Relaxed surfaces of Sc4ZrO (C2/c)

Miller indices refer to the conventional cell with roughly a = 14.3 Å, b = 5.7 Å, c = 6.1 Å, beta = 104.8°. A slab's termination, or an adsorbate's site, needn't be the most stable one. Unless it was free, the lattice is the bulk crystal's, which may come from another functional.

A (110) slab with N added as an adsorbate (1 N, 8 O, 32 Sc and 8 Zr atoms), relaxed in RPBE with the first 31 atoms held:
49
Lattice="7.7773 0 0 2.9299 11.9087 0 0 0 25.6537" pbc="T T F"
Sc 5.935 9.603 6.233
O 3.924 9.225 6.272
Sc 9.74 9.876 6.323
Sc 6.758 1.145 7.426
Sc 8.337 7.066 7.386
Sc 2.483 1.322 7.461
Sc 3.722 7.542 7.499
Sc 2.712 4.625 8.301
Zr 5.949 5.059 8.432
Sc 4.112 10.605 8.36
Zr 7.391 11.105 8.465
O 0.709 0.874 8.76
O 2.164 6.721 8.881
Zr 6.236 8.216 9.322
Zr 4.762 2.289 9.49
Sc 8.055 2.945 9.635
Sc 9.461 8.872 9.617
Sc 8.396 5.956 10.34
Sc 6.945 0.032 10.374
Sc 2.337 0.617 10.526
Sc 3.826 6.52 10.516
Sc 2.641 3.714 11.582
O 8.163 4.026 11.597
Sc 5.929 4.34 11.595
Sc 4.082 9.654 11.559
O 9.625 9.967 11.557
Sc 7.369 10.28 11.572
Sc 4.744 1.467 12.628
Sc 6.185 7.473 12.637
Sc 7.913 2.053 12.78
Sc 9.392 8.037 12.814
Sc 8.329 5.127 13.524
Sc 9.739 11.054 13.541
Zr 5.236 11.724 13.671
Zr 3.779 5.75 13.76
O 7.855 7.279 14.31
O 6.347 1.209 14.429
Zr 2.586 2.926 14.712
Sc 7.292 9.382 14.828
Sc 5.861 3.394 14.876
Zr 4.104 8.754 14.853
Sc 6.205 6.528 15.602
Sc 4.578 0.716 15.68
Sc 0.322 0.942 15.732
Sc 1.772 6.945 15.758
N 3.966 6.788 15.919
O 6.082 4.722 16.773
Sc 4.001 4.899 16.833
Sc 8.048 4.188 16.878

A (110) slab with N added as an adsorbate (1 N, 8 O, 32 Sc and 8 Zr atoms), relaxed in RPBE with the first 31 atoms held:
49
Lattice="7.7773 0 0 2.9299 11.9087 0 0 0 25.6537" pbc="T T F"
Sc 5.935 9.603 6.233
O 3.924 9.225 6.272
Sc 9.74 9.876 6.323
Sc 6.758 1.145 7.426
Sc 8.337 7.066 7.386
Sc 2.483 1.322 7.461
Sc 3.722 7.542 7.499
Sc 2.712 4.625 8.301
Zr 5.949 5.059 8.432
Sc 4.112 10.605 8.36
Zr 7.391 11.105 8.465
O 0.709 0.874 8.76
O 2.164 6.721 8.881
Zr 6.236 8.216 9.322
Zr 4.762 2.289 9.49
Sc 8.055 2.945 9.635
Sc 9.461 8.872 9.617
Sc 8.396 5.956 10.34
Sc 6.945 0.032 10.374
Sc 2.337 0.617 10.526
Sc 3.826 6.52 10.516
Sc 2.641 3.714 11.582
O 8.163 4.026 11.597
Sc 5.929 4.34 11.595
Sc 4.082 9.654 11.559
O 9.625 9.967 11.557
Sc 7.369 10.28 11.572
Sc 4.744 1.467 12.628
Sc 6.185 7.473 12.637
Sc 7.913 2.053 12.78
Sc 9.392 8.037 12.814
Sc 8.311 5.12 13.539
Sc 9.725 11.034 13.562
Zr 5.279 11.692 13.68
Zr 3.786 5.755 13.824
O 7.759 7.207 14.216
O 6.386 1.178 14.458
Zr 2.626 2.89 14.663
Sc 5.893 3.405 14.805
Zr 3.941 8.948 14.762
N 9.624 9.173 14.829
Sc 7.477 9.329 14.886
Sc 4.552 0.83 15.713
Sc 0.381 1.023 15.729
Sc 6.276 6.436 15.655
Sc 9.417 7.06 15.717
Sc 8.023 4.127 16.839
Sc 4.033 4.441 16.884
O 6.063 4.771 16.9

A (110) slab (8 O, 32 Sc and 8 Zr atoms), relaxed in RPBE with the first 31 atoms held:
48
Lattice="7.7773 0 0 2.9299 11.9087 0 0 0 25.6537" pbc="T T F"
Sc 5.935 9.603 6.233
O 3.924 9.225 6.272
Sc 9.74 9.876 6.323
Sc 6.758 1.145 7.426
Sc 8.337 7.066 7.386
Sc 2.483 1.322 7.461
Sc 3.722 7.542 7.499
Sc 2.712 4.625 8.301
Zr 5.949 5.059 8.432
Sc 4.112 10.605 8.36
Zr 7.391 11.105 8.465
O 0.709 0.874 8.76
O 2.164 6.721 8.881
Zr 6.236 8.216 9.322
Zr 4.762 2.289 9.49
Sc 8.055 2.945 9.635
Sc 9.461 8.872 9.617
Sc 8.396 5.956 10.34
Sc 6.945 0.032 10.374
Sc 2.337 0.617 10.526
Sc 3.826 6.52 10.516
Sc 2.641 3.714 11.582
O 8.163 4.026 11.597
Sc 5.929 4.34 11.595
Sc 4.082 9.654 11.559
O 9.625 9.967 11.557
Sc 7.369 10.28 11.572
Sc 4.744 1.467 12.628
Sc 6.185 7.473 12.637
Sc 7.913 2.053 12.78
Sc 9.392 8.037 12.814
Sc 8.327 5.12 13.537
Sc 9.733 11.049 13.519
Zr 5.247 11.705 13.663
Zr 3.775 5.779 13.831
O 7.849 7.274 14.275
O 6.37 1.21 14.396
Zr 2.621 2.887 14.687
Zr 4.062 8.936 14.722
Sc 5.899 3.392 14.795
Sc 7.299 9.369 14.852
Sc 4.598 0.765 15.693
Sc 0.323 0.942 15.728
Sc 6.287 6.451 15.653
Sc 9.452 6.925 15.768
Sc 8.05 4.116 16.821
Sc 4.073 4.387 16.911
O 6.085 4.763 16.874

A (112) slab (10 O, 40 Sc and 10 Zr atoms, net moment 0.8 μB), relaxed in r2SCAN with the first 24 atoms held:
60
Lattice="7.7011 0 0 -2.6889 12.5654 0 0 0 26.3576" pbc="T T F"
O -0.735 3.711 11.469
Sc 2.357 12.532 12.426
Zr 2.96 2.422 12.45
Sc 0.85 4.933 12.504
Sc -1.287 7.63 12.478
Sc 4.375 10.1 12.592
O 4.583 12.319 12.7
Sc -0.222 1.972 12.808
Sc 5.441 4.442 12.923
Sc 3.304 7.139 12.897
Zr 1.193 9.65 12.951
Sc -0.892 12.105 12.975
O 4.888 8.361 13.932
Sc 2.967 4.617 14.889
Zr 0.882 7.073 14.913
Sc 4.335 12.28 14.941
Sc -1.229 9.584 14.967
Sc 4.986 2.185 15.055
O 5.193 4.404 15.163
Sc 5.401 6.622 15.271
Zr 1.804 1.735 15.413
Sc -0.282 4.19 15.438
Sc 3.362 9.092 15.386
Sc 1.225 11.789 15.36
Sc 6.536 3.171 7.541
Sc 2.329 8.21 7.63
Sc 0.222 10.839 7.647
O 0.988 2.959 7.711
Sc 0.876 0.784 7.758
Zr 4.374 5.561 7.831
Sc 1.26 5.145 7.947
Sc 3.222 2.75 8.037
Sc -0.862 7.738 8.003
Sc 4.79 10.462 7.973
Zr 5.377 0.258 8.212
O -1.316 11.636 9.003
Sc 4.459 7.876 9.91
Sc 0.77 2.957 10.035
Zr 2.369 10.309 9.999
Sc 2.928 0.312 10.058
Sc 6.476 5.449 10.118
O -1.011 7.666 10.214
Sc -0.841 9.874 10.321
Sc 5.388 2.537 10.383
Sc 1.201 7.429 10.398
Zr 3.252 4.955 10.52
Sc 4.843 12.358 10.464
O 5.476 0.43 16.399
Zr -1.234 11.8 17.206
Sc 7.042 1.59 17.433
Sc 5.065 4.351 17.388
Sc 0.921 9.342 17.374
Zr -0.287 6.558 17.551
Sc 2.928 6.911 17.587
Sc 3.276 11.277 17.647
Sc 3.914 1.168 17.718
O 3.171 9.114 17.7
Sc 1.705 3.91 17.803
Sc 5.34 8.942 17.841
O 3.312 5.009 18.088

A (22-1) slab (10 O, 40 Sc and 10 Zr atoms, net moment 0.7 μB), relaxed in r2SCAN with the first 22 atoms held:
60
Lattice="7.7011 0 0 -2.6871 12.4568 0 0 0 26.4795" pbc="T T F"
Zr 1.617 2.383 11.11
Sc 5.171 7.399 11.057
Sc 3.053 9.804 11.104
O -0.304 7.095 11.226
Sc 4.039 4.386 11.349
Zr -2.226 11.807 11.343
Sc 1.922 6.791 11.396
Sc 6.136 1.961 11.501
Sc -0.057 9.315 11.527
O 1.469 10.643 12.469
Sc -0.512 6.867 13.436
Sc 2.994 11.97 13.411
Sc 3.703 2.037 13.541
Sc 1.585 4.442 13.588
Zr 5.163 9.478 13.594
O 5.929 1.733 13.711
Zr 4.007 6.445 13.827
Sc -0.116 11.481 13.833
Sc 0.454 1.43 13.88
Sc 6.176 3.953 14.011
Sc 1.981 9.056 13.986
O 0.001 5.281 14.953
O -0.476 9.044 8.106
Sc 5.085 5.122 8.545
Sc 0.97 10.302 8.508
O 3.844 0.043 8.699
Sc 1.699 0.361 8.711
Sc -0.532 2.761 8.684
Zr 3.063 7.585 8.798
Sc 5.492 9.74 8.83
Zr 1.924 4.623 8.968
Sc -0.123 7.273 9.004
Sc 3.382 12.276 8.99
Sc 4.149 2.212 9.064
O 5.642 3.578 10.01
Sc -0.554 4.897 10.955
Sc 0.997 12.242 10.992
Sc 5.742 1.53 15.92
Sc 1.512 6.603 15.968
Sc -0.454 9.159 16.004
Zr 3.703 4.113 16.129
Sc 5.163 11.517 16.082
O 1.762 8.832 16.184
Zr 2.561 1.103 16.375
Sc 0.491 3.68 16.433
Sc 6.151 6.118 16.356
Sc 3.99 8.511 16.398
Sc 2.047 11.059 16.45
O 3.552 12.364 17.425
Sc 1.554 8.752 18.348
Sc 0.034 1.274 18.353
Sc 5.84 3.683 18.444
Zr -0.44 11.269 18.446
Sc 3.727 6.155 18.535
Sc 4.712 0.734 18.731
O 0.336 3.455 18.727
Zr -1.497 8.304 18.689
Sc 2.467 3.187 18.799
Sc 0.537 5.647 18.842
Sc 4.099 10.79 18.865

A (510) slab (10 O, 40 Sc and 10 Zr atoms, net moment 3.9 μB), relaxed in r2SCAN with the first 24 atoms held:
60
Lattice="6.089 0 0 -1.8564 15.7456 0 0 0 26.4385" pbc="T T F"
Sc 3.104 0.871 10.984
Zr 3.898 4.054 10.976
Sc 4.693 7.176 10.998
Sc 0.296 13.31 11.029
Sc -0.444 10.193 11.094
O 1.448 11.41 11.229
Sc 2.6 9.51 11.428
Sc 3.34 12.628 11.363
Zr 0.854 3.021 11.481
Sc 1.648 6.204 11.474
Sc -1.797 15.644 11.459
O 4.492 8.869 12.472
Sc 4.693 2.094 13.484
Sc 0.296 8.228 13.515
Sc 1.248 11.534 13.469
Zr 2.042 14.717 13.462
Sc -0.444 5.111 13.58
O 1.448 6.328 13.714
Sc 3.34 7.545 13.849
Sc 2.6 4.428 13.914
Sc 4.292 10.562 13.945
Sc 1.648 1.122 13.96
Zr -1.002 13.685 13.967
O 4.492 3.787 14.957
O 0.455 3.213 8.053
O 3.248 0.7 8.64
Sc 2.243 2.611 8.584
Sc 3.081 6.03 8.645
Zr 3.845 9.144 8.614
Sc 4.642 12.264 8.598
Sc -0.421 15.279 8.758
Sc 5.226 1.91 8.872
Sc 0.021 4.98 8.949
Zr 0.861 8.18 9.047
Sc 2.599 14.619 8.991
Sc 1.606 11.285 9.062
O -1.601 13.937 9.976
Sc 0.294 3.141 15.995
Sc 1.255 6.441 15.959
Zr 2.051 9.597 16.011
Sc 2.837 12.742 15.973
Sc 5.657 0.042 16.09
O 1.442 1.249 16.209
Sc 3.352 2.463 16.345
Sc -0.219 11.81 16.397
Sc 0.745 15.097 16.426
Sc 4.303 5.467 16.452
Zr -0.987 8.628 16.472
O 2.64 14.447 17.465
Sc 1.291 1.389 18.386
Zr 1.97 4.492 18.383
Sc 2.907 7.568 18.409
Sc -1.546 13.777 18.421
Sc 3.836 10.807 18.455
O -0.345 11.935 18.744
Sc 1.491 13.062 18.691
Sc 4.363 0.386 18.827
Zr 5.06 3.551 18.796
Sc -0.086 6.75 18.843
Sc 0.714 10.024 18.778

A (20-1) slab (8 O, 32 Sc and 8 Zr atoms), relaxed in r2SCAN:
48
Lattice="8.5892 0 0 -3.7269 10.6843 0 0 0 25.3879" pbc="T T F"
O 2.961 8.549 7.813
Sc 4.229 9.87 8.603
Sc 3.49 6.858 8.721
Sc 1.227 9.041 8.693
Sc 2.459 0.3 8.843
Sc 2.911 3.643 8.779
Sc 6.2 4.637 8.752
Sc 5.418 1.511 8.899
Sc 0.551 5.634 8.914
Zr -0.09 2.395 9.016
Zr -1.926 7.701 9.027
O 4.27 0.019 10.062
O 2.429 5.341 10.065
Sc 4.293 5.096 11.267
Sc -0.527 9.186 11.317
Sc 2.446 10.449 11.296
Sc 3.631 1.666 11.419
Zr 6.676 2.968 11.392
Sc 1.29 3.846 11.356
Sc 1.796 7.015 11.394
Zr 4.841 8.299 11.368
Sc 0.602 0.736 11.466
Sc -1.266 6.078 11.484
O 1.847 2.133 12.698
O 0.015 7.505 12.69
Sc 3.128 3.559 13.904
Sc 1.26 8.902 13.922
Zr 5.611 1.338 14.02
Sc 0.066 2.622 13.994
Sc 0.572 5.791 14.032
Zr 3.776 6.669 13.996
Sc -1.769 7.972 13.969
Sc 2.389 0.451 14.071
Sc 6.159 4.541 14.121
Sc 4.278 9.873 14.092
O -0.567 4.296 15.323
O -2.408 9.618 15.326
Zr 3.788 1.936 16.361
Zr 1.952 7.243 16.371
Sc 1.311 4.004 16.473
Sc 5.033 8.126 16.488
Sc -0.597 9.338 16.545
Sc 4.251 5 16.636
Sc -1.049 5.994 16.608
Sc 0.635 0.596 16.695
Sc 6.961 2.779 16.666
Sc 2.495 10.452 16.785
O 7.49 1.088 17.575

A (11-3) slab (12 O, 48 Sc and 12 Zr atoms), relaxed in r2SCAN:
72
Lattice="7.7011 0 0 0.0018 16.3046 0 0 0 25.292" pbc="T T F"
Sc 4.019 5 7.547
Sc 3.577 1.549 7.73
Sc 3.602 14.552 7.724
Sc 3.659 11.52 7.798
O 2.038 13.033 7.817
Zr 3.728 8.224 7.941
Sc 0.407 4.717 8.108
O 6.029 4.88 8.092
Sc 0.451 14.558 8.105
Sc 0.572 8.284 8.255
Sc 0.633 11.453 8.365
Zr 0.505 1.393 8.484
Sc 5.703 3.192 9.385
Sc 5.781 6.428 9.515
Sc 5.801 9.918 9.512
Sc 5.716 16.295 9.547
Zr 5.724 13.115 9.705
O 4.196 1.645 9.794
O 0.328 9.808 9.766
Sc 2.564 3.248 9.954
Zr 2.521 6.402 9.96
Sc 2.61 13.141 10.147
Sc 2.671 0.058 10.198
Sc 2.548 9.791 10.181
Sc 0.061 8.139 11.293
Sc 0.201 14.812 11.264
Sc 0.129 4.975 11.433
Sc 0.125 11.357 11.419
Zr 0.143 1.755 11.461
O 6.243 6.566 11.673
O 2.388 14.719 11.745
Sc 4.622 8.139 11.875
Sc 4.663 1.803 11.965
Sc 4.726 4.973 12.066
Zr 4.638 11.372 12.064
Sc 4.606 14.672 12.071
Sc 2.239 3.38 13.221
Zr 2.208 6.68 13.228
Sc 2.119 13.078 13.226
Sc 2.182 16.249 13.327
Sc 2.223 9.913 13.417
O 4.458 3.333 13.547
O 0.602 11.486 13.619
Zr 6.702 16.296 13.831
Sc 6.721 6.695 13.873
Sc 6.717 13.077 13.859
Sc 6.645 3.24 14.028
Sc 6.784 9.913 13.999
Sc 4.173 1.689 15.094
Sc 4.236 4.911 15.145
Sc 4.297 8.261 15.111
Zr 4.325 11.649 15.332
Sc 4.282 14.804 15.338
O 2.648 0.102 15.498
O 6.518 8.244 15.526
Zr 1.121 4.936 15.587
Sc 1.13 1.757 15.745
Sc 1.044 8.134 15.78
Sc 1.064 11.624 15.777
Sc 1.143 14.859 15.907
Zr 6.339 0.354 16.808
Sc 6.213 6.598 16.927
Sc 6.273 9.767 17.037
Sc 6.395 3.494 17.187
O 0.817 13.172 17.2
Sc 6.438 13.335 17.184
Zr 3.117 9.827 17.351
O 4.808 5.018 17.475
Sc 3.187 6.531 17.494
Sc 3.267 0.198 17.562
Sc 3.243 3.5 17.568
Sc 2.827 13.052 17.745

A (21-1) slab (12 O, 48 Sc and 12 Zr atoms), relaxed in r2SCAN:
72
Lattice="8.3118 0 0 -2.1105 14.9877 0 0 0 25.3694" pbc="T T F"
Sc 6.331 3.348 7.637
Sc -0.654 6.396 7.749
Zr 0.97 9.381 7.71
Sc 1.617 12.591 7.671
Sc 5.299 0.257 7.754
O 3.915 13.226 7.817
Sc 2.487 5.067 8.199
Sc 4.459 11.222 8.165
O -0.294 13.239 8.185
Sc 6.066 14.004 8.166
Sc 3.652 8.015 8.279
Zr 1.028 2.166 8.435
Sc -0.656 11.594 9.428
Zr 4.053 2.621 9.538
Sc 6.575 8.629 9.5
Sc 5.217 5.685 9.616
Sc 0.467 14.647 9.599
O 3.153 6.528 9.742
O 7.281 6.536 9.808
Sc 1.087 7.338 9.996
Sc -0.294 4.416 10.111
Sc 3.564 13.417 10.133
Sc 6.846 1.416 10.179
Zr 2.238 10.472 10.156
Zr 5.201 10.918 11.234
Sc 2.644 4.912 11.277
Sc 3.839 7.935 11.41
Sc 1.488 1.929 11.469
Sc 6.311 14.03 11.531
O 0.105 14.824 11.787
O 4.27 14.813 11.767
Sc 4.329 0.632 11.997
Sc 6.941 6.74 11.996
Zr 5.495 3.731 12.121
Sc -0.25 9.728 12.102
Sc 0.841 12.711 12.115
Zr 0.184 4.236 13.248
Sc 2.728 10.244 13.255
Sc 3.819 13.227 13.268
Sc 7.05 1.227 13.373
Sc 1.35 7.336 13.372
O -0.701 8.143 13.602
O 3.463 8.131 13.582
Sc 5.569 8.925 13.839
Sc 4.191 6.038 13.901
Sc 1.84 0.033 13.959
Sc 3.035 3.055 14.092
Zr -1.633 12.037 14.136
Sc 7.145 6.552 15.19
Sc 0.005 9.538 15.237
Zr 1.33 12.483 15.214
Sc 5.973 3.551 15.259
Sc 4.592 0.629 15.374
O 2.526 1.44 15.628
O 6.71 1.431 15.562
Sc 0.462 2.283 15.753
Zr 1.626 5.347 15.832
Sc 3.102 8.308 15.771
Sc 4.225 11.361 15.941
Sc 5.306 14.326 15.87
Zr 4.652 5.801 16.934
Sc -0.084 14.94 17.09
Sc 3.192 2.901 17.17
Sc 5.814 8.951 17.203
O 3.863 9.716 17.185
Sc -0.89 11.733 17.205
Sc 6.333 1.572 17.621
Sc 0.38 7.71 17.615
O -0.346 9.729 17.552
Sc 7.66 4.62 17.732
Sc 1.951 10.364 17.698
Zr 2.599 13.574 17.66

A (71-1) slab (12 O, 48 Sc and 12 Zr atoms), relaxed in r2SCAN:
72
Lattice="8.3118 0 0 1.7843 14.9409 0 0 0 25.3279" pbc="T T F"
Sc 4.676 6.248 7.645
Sc 7.337 0.414 7.675
Sc 6.248 3.654 7.67
Sc 3.544 9.628 7.736
O 6.974 5.703 7.77
Zr 2.15 12.508 7.774
O 2.746 5.581 8.144
Sc 2.066 1.602 8.163
Sc 0.727 4.961 8.228
Sc 7.515 7.7 8.24
Sc 6.583 10.763 8.187
Zr 5.189 13.632 8.226
Zr 4.92 1.24 9.522
Sc 3.546 4.193 9.546
Sc 2.404 7.202 9.461
Sc 9.385 10.095 9.501
Sc 8.014 13.247 9.586
O 7.278 9.332 9.663
O 3.099 9.291 9.785
Zr 7.87 2.421 9.961
Sc 6.44 5.383 10.056
Sc 5.179 8.528 10.073
Sc 3.821 11.458 10.133
Sc 2.659 14.38 10.089
Sc 7.984 7.88 11.282
Sc 6.881 10.867 11.322
Sc 2.376 1.981 11.42
Sc 5.505 13.766 11.387
Zr 1.02 4.975 11.499
O 3.424 12.985 11.74
O 7.584 12.974 11.734
Sc 5.364 3.113 12.024
Zr 4.011 6.07 12.041
Sc 2.691 9.044 11.976
Sc 9.653 12.201 12.037
Sc 6.491 0.152 12.07
Sc 8.189 2.494 13.291
Zr 5.52 8.624 13.287
Sc 4.167 11.582 13.304
Sc 3.039 14.542 13.258
Sc 6.839 5.651 13.352
O 1.947 1.721 13.594
O 6.106 1.709 13.588
Zr 8.511 9.72 13.829
Sc 4.025 0.929 13.941
Sc 7.155 12.714 13.908
Sc 2.65 3.827 14.006
Sc 1.547 6.815 14.046
Sc 6.872 0.314 15.239
Sc 5.709 3.236 15.195
Sc 4.351 6.166 15.255
Sc 3.09 9.311 15.272
Zr 1.661 12.274 15.367
O 6.432 5.403 15.542
Sc 1.517 1.448 15.742
O 2.252 5.363 15.665
Sc 8.457 4.6 15.827
Sc 5.984 10.502 15.782
Zr 4.611 13.455 15.806
Sc 7.126 7.493 15.867
Zr 4.341 1.063 17.102
Sc 2.947 3.932 17.141
Sc 2.015 6.995 17.088
Sc 8.804 9.733 17.1
O 6.784 9.114 17.184
Sc 7.464 13.093 17.165
Zr 7.38 2.187 17.554
Sc 5.987 5.066 17.592
O 2.557 8.992 17.558
Sc 4.854 8.447 17.682
Sc 3.283 11.041 17.658
Sc 2.193 14.281 17.653

A (20-1) slab (4 O, 16 Sc and 4 Zr atoms, net moment 4 μB), relaxed in r2SCAN with the first 12 atoms held:
24
Lattice="5.6578 0 0 2.8289 8.11 0 0 0 24.1384" pbc="T T F"
Sc 3.209 0.919 10.12
Sc 3.37 4.125 10.097
Zr 6.232 5.727 10.146
Sc 6.038 2.424 10.172
Sc 3.37 7.328 10.195
O 1.414 0.877 11.444
Sc 2.288 2.536 12.694
Zr 5.083 4.138 12.743
Sc 5.278 7.44 12.716
Sc 5.278 0.835 12.769
Sc 2.288 5.739 12.792
O 7.072 7.398 14.041
Sc 2.325 5.816 7.544
Sc 5.146 0.864 7.593
Sc 2.461 2.43 7.623
Sc 5.194 4.056 7.612
Zr 5.134 7.268 7.746
O 4.277 2.473 8.838
Zr 6.223 2.614 15.116
Sc 3.379 0.971 15.216
Sc 5.961 5.894 15.326
Sc 3.185 7.358 15.415
Sc 3.352 4.229 15.543
O 4.211 5.859 16.283

A (111) slab (6 O, 24 Sc and 6 Zr atoms), relaxed in r2SCAN:
36
Lattice="7.7011 0 0 -0.6106 8.2894 0 0 0 25.678" pbc="T T F"
Sc 0.948 0.548 7.689
Sc 5.258 0.23 7.798
Sc 6.55 2.91 8.432
Zr 3.289 2.35 8.812
Sc 4.514 5.338 8.876
O 7.011 0.879 9.061
O 6.64 4.949 9.057
Sc 1.128 4.829 9.196
Sc 6.795 7.084 9.804
Zr 2.365 7.681 9.762
Sc 0.849 1.783 10.511
Sc 5.46 1.218 10.704
Sc 6.404 4.361 11.241
Sc 3.275 3.925 11.471
Sc 4.426 6.739 12.054
Zr 1.168 6.199 12.236
Sc 2.979 0.834 12.604
O 5.193 0.546 12.839
O 4.888 4.691 12.839
Sc 7.408 0.258 13.074
Zr 0.907 3.183 13.442
Sc 5.35 2.642 13.624
Sc 6.501 5.457 14.207
Sc 3.372 5.02 14.437
Sc 4.316 8.164 14.974
Sc 1.226 7.599 15.167
Zr 7.411 1.7 15.916
Sc 2.981 2.298 15.874
Sc 0.947 4.553 16.482
O 3.376 0.213 16.617
O 3.136 4.433 16.621
Sc 5.262 4.044 16.802
Zr 6.487 7.031 16.866
Sc 3.226 6.472 17.246
Sc 5.128 0.862 17.88
Sc 1.738 0.544 17.989

A (100) slab (4 O, 16 Sc and 4 Zr atoms, net moment 1.6 μB), relaxed in r2SCAN with the first 10 atoms held:
24
Lattice="5.6578 0 0 0 6.089 0 0 0 27.4242" pbc="T T F"
Zr 0.575 2.71 11.614
Zr 5.083 5.755 11.614
Sc 2.288 0.46 13.006
Sc 3.37 3.504 13.006
Sc 5.278 1.412 14.418
Sc 0.38 4.457 14.418
O 1.414 0.26 15.073
O 4.243 3.304 15.073
Sc 2.449 2.152 15.729
Sc 3.209 5.197 15.729
Sc 3.123 0.238 7.678
Sc 2.534 3.285 7.676
O 4.211 2.06 8.133
O 1.446 5.102 8.131
Sc 0.371 0.952 8.764
Sc 5.286 3.997 8.762
Sc 3.353 1.929 10.255
Sc 2.3 4.973 10.257
Sc 0.531 0.04 17.132
Sc 5.126 3.086 17.131
Zr 3.399 0.87 18.503
Zr 2.258 3.915 18.504
Sc 0.567 1.629 19.784
Sc 5.09 4.674 19.784

A (311) slab (8 O, 32 Sc and 8 Zr atoms, net moment 2.9 μB), relaxed in r2SCAN with the first 22 atoms held:
48
Lattice="8.3118 0 0 -3.8949 10.1891 0 0 0 26.2562" pbc="T T F"
Sc 1.623 3.168 11.155
Sc 7.467 1.126 11.258
Sc 4.136 5.085 11.305
Zr -1.691 7.136 11.303
Sc 0.839 9.224 11.268
Zr 1.321 6.233 12.139
Sc 3.806 8.285 12.137
Sc 4.37 2.055 12.184
Sc -1.209 4.145 12.174
Sc 1.902 0.013 12.287
O 3.993 0.069 13.128
O 8.149 0.069 13.128
Sc 6.083 0.125 13.969
Sc 0.285 2.042 14.119
Zr 2.769 4.093 14.117
Sc 5.3 6.181 14.083
Sc -0.279 8.272 14.072
Sc 3.252 1.102 14.988
Zr 5.782 3.19 14.953
Sc -0.045 5.242 14.951
Sc -3.376 9.201 14.999
Sc 2.468 7.159 15.101
O -0.886 6.339 8.027
Sc 5.492 6.284 8.406
Sc 0.223 2.031 8.511
Sc 2.987 4.033 8.49
Sc -0.281 8.169 8.486
Zr 2.341 10.089 8.623
Sc 3.277 1.12 9.331
Sc -0.01 5.032 9.288
Sc 2.618 7.18 9.518
Zr -3.109 9.281 9.515
Sc 5.785 3.058 9.576
O -0.454 3.084 10.32
O 3.696 3.093 10.298
O 0.394 7.221 15.997
O 4.565 7.206 15.958
Sc -1.693 7.309 16.677
Zr 7.255 1.047 16.794
Sc 4.094 5.214 16.758
Sc 1.502 3.087 16.905
Sc 0.883 9.223 16.855
Zr 1.847 0.085 17.637
Sc 4.448 2.047 17.729
Sc 1.101 6.282 17.799
Sc 3.89 8.236 17.755
Sc -1.428 4.144 17.86
O 0.505 4.433 18.045
